Relaxed surfaces of MoS2 (P-62c)

Miller indices refer to the conventional cell with roughly a = 11.4 Å, c = 12.9 Å. A slab's termination, or an adsorbate's site, needn't be the most stable one. Unless it was free, the lattice is the bulk crystal's, which may come from another functional.

A (0001) slab (26 Mo and 52 S atoms), relaxed in r2SCAN+rVV10:
78
Lattice="11.4388 0 0 -5.7194 9.9063 0 0 0 24.1797" pbc="T T F"
S 6.599 0.255 7.284
S 3.519 1.014 7.284
S 0.438 1.779 7.284
S 8.801 2.541 7.284
S 5.719 3.302 7.283
S 2.641 4.064 7.284
S -0.44 4.826 7.284
S 7.919 5.587 7.284
S 4.838 6.351 7.284
S 1.76 7.112 7.284
S -1.32 7.874 7.284
S -4.398 8.637 7.284
S 3.96 9.396 7.284
Mo 1.759 0.51 8.84
Mo 10.118 1.268 8.84
Mo 7.041 2.035 8.838
Mo 3.962 2.791 8.838
Mo 0.88 3.557 8.84
Mo -2.199 4.317 8.841
Mo 6.156 5.08 8.838
Mo 3.08 5.844 8.841
Mo 0 6.604 8.838
Mo -3.079 7.366 8.84
Mo 5.282 8.128 8.84
Mo 2.199 8.89 8.84
Mo -0.881 9.652 8.841
S 6.6 0.261 10.388
S 3.517 1.014 10.398
S 0.434 1.78 10.395
S 8.802 2.538 10.398
S 5.719 3.302 10.399
S 2.645 4.06 10.388
S -0.438 4.83 10.398
S 7.913 5.585 10.388
S 4.839 6.354 10.398
S 1.755 7.112 10.398
S -1.317 7.87 10.398
S -4.395 8.64 10.395
S 3.96 9.392 10.395
S 9.68 0.514 13.785
S 1.325 1.266 13.785
S 4.402 2.036 13.782
S 7.475 2.794 13.782
S -0.88 3.553 13.782
S 2.194 4.321 13.791
S 5.282 5.076 13.782
S -3.074 5.846 13.791
S 0 6.604 13.781
S 3.083 7.368 13.782
S 6.154 8.126 13.785
S -2.203 8.892 13.782
S 0.881 9.646 13.791
Mo 4.838 0.255 15.339
Mo 7.919 1.017 15.34
Mo -0.438 1.778 15.34
Mo 2.641 2.54 15.34
Mo 5.719 3.302 15.341
Mo 8.799 4.063 15.339
Mo 0.436 4.827 15.341
Mo 3.521 5.589 15.339
Mo 6.599 6.349 15.34
Mo -1.758 7.115 15.341
Mo 1.321 7.871 15.341
Mo 4.398 8.638 15.34
Mo -3.961 9.396 15.34
S 9.679 0.51 16.895
S 1.322 1.269 16.895
S 4.399 2.032 16.895
S 7.479 2.794 16.895
S -0.881 3.555 16.896
S 2.199 4.319 16.895
S 5.279 5.08 16.895
S -3.079 5.842 16.895
S 0 6.604 16.897
S 3.081 7.366 16.896
S 6.158 8.127 16.895
S -2.2 8.892 16.896
S 0.879 9.651 16.895
